Relaxed point defects in ScAg (Pm-3m)

Each is one defect in a periodic cell, named by the atoms that it adds and removes. Nearby atoms may have rearranged, and its site needn't be the most stable one. Unless it was free, the lattice is the bulk crystal's, which may come from another functional.

One Sc vacancy (Ag27Sc26), relaxed in r2SCAN:
53
Lattice="10.2457 0 0 0 10.2457 0 0 0 10.2457" pbc="T T T"
Sc 3.327 0 0
Sc 6.919 0 0
Sc 0 3.327 0
Sc 3.429 3.429 0
Sc 6.817 3.429 0
Sc 3.429 6.817 0
Sc 6.817 6.817 0
Sc 0 6.919 0
Ag 5.123 1.666 1.666
Ag 1.666 5.123 1.666
Ag 8.58 5.123 1.666
Ag 5.123 8.58 1.666
Ag 1.763 1.763 1.763
Ag 8.483 1.763 1.763
Ag 5.123 5.123 1.755
Ag 1.763 8.483 1.763
Ag 8.483 8.483 1.763
Sc 0 0 3.327
Sc 3.429 0 3.429
Sc 6.817 0 3.429
Sc 0 3.429 3.429
Sc 3.411 3.411 3.411
Sc 6.835 3.411 3.411
Sc 0 6.817 3.429
Sc 3.411 6.835 3.411
Sc 6.835 6.835 3.411
Ag 1.666 1.666 5.123
Ag 8.58 1.666 5.123
Ag 5.123 1.755 5.123
Ag 1.755 5.123 5.123
Ag 5.123 5.123 5.123
Ag 8.491 5.123 5.123
Ag 5.123 8.491 5.123
Ag 1.666 8.58 5.123
Ag 8.58 8.58 5.123
Sc 3.429 0 6.817
Sc 6.817 0 6.817
Sc 0 3.429 6.817
Sc 3.411 3.411 6.835
Sc 6.835 3.411 6.835
Sc 0 6.817 6.817
Sc 3.411 6.835 6.835
Sc 6.835 6.835 6.835
Sc 0 0 6.919
Ag 1.763 1.763 8.483
Ag 8.483 1.763 8.483
Ag 5.123 5.123 8.491
Ag 1.763 8.483 8.483
Ag 8.483 8.483 8.483
Ag 5.123 1.666 8.58
Ag 1.666 5.123 8.58
Ag 8.58 5.123 8.58
Ag 5.123 8.58 8.58

One Ag vacancy (Ag26Sc27), relaxed in r2SCAN:
53
Lattice="10.2457 0 0 0 10.2457 0 0 0 10.2457" pbc="T T T"
Sc 0.046 0.046 0.046
Sc 3.369 0.046 0.046
Sc 0.046 3.369 0.046
Sc 3.369 3.369 0.046
Ag 5.208 1.708 1.708
Ag 8.453 1.708 1.708
Ag 5.11 5.11 1.708
Ag 8.551 5.11 1.708
Ag 1.708 5.208 1.708
Ag 1.708 8.453 1.708
Ag 5.11 8.551 1.708
Ag 8.551 8.551 1.708
Sc 0.046 0.046 3.369
Sc 3.369 0.046 3.369
Sc 0.046 3.369 3.369
Sc 3.369 3.369 3.369
Sc 6.83 3.425 3.425
Sc 3.425 6.83 3.425
Sc 6.83 6.83 3.418
Sc 10.236 6.83 3.425
Sc 6.83 10.236 3.425
Ag 5.11 1.708 5.11
Ag 8.551 1.708 5.11
Ag 1.708 5.11 5.11
Ag 5.096 5.096 5.096
Ag 8.565 5.096 5.096
Ag 1.708 8.551 5.11
Ag 5.096 8.565 5.096
Ag 8.565 8.565 5.096
Ag 1.708 1.708 5.208
Sc 3.425 3.425 6.83
Sc 6.83 3.418 6.83
Sc 10.236 3.425 6.83
Sc 3.418 6.83 6.83
Sc 6.83 6.83 6.83
Sc 10.243 6.83 6.83
Sc 3.425 10.236 6.83
Sc 6.83 10.243 6.83
Sc 10.236 10.236 6.83
Ag 1.708 1.708 8.453
Ag 5.11 1.708 8.551
Ag 8.551 1.708 8.551
Ag 1.708 5.11 8.551
Ag 5.096 5.096 8.565
Ag 8.565 5.096 8.565
Ag 1.708 8.551 8.551
Ag 5.096 8.565 8.565
Ag 8.565 8.565 8.565
Sc 6.83 3.425 10.236
Sc 3.425 6.83 10.236
Sc 6.83 6.83 10.243
Sc 10.236 6.83 10.236
Sc 6.83 10.236 10.236
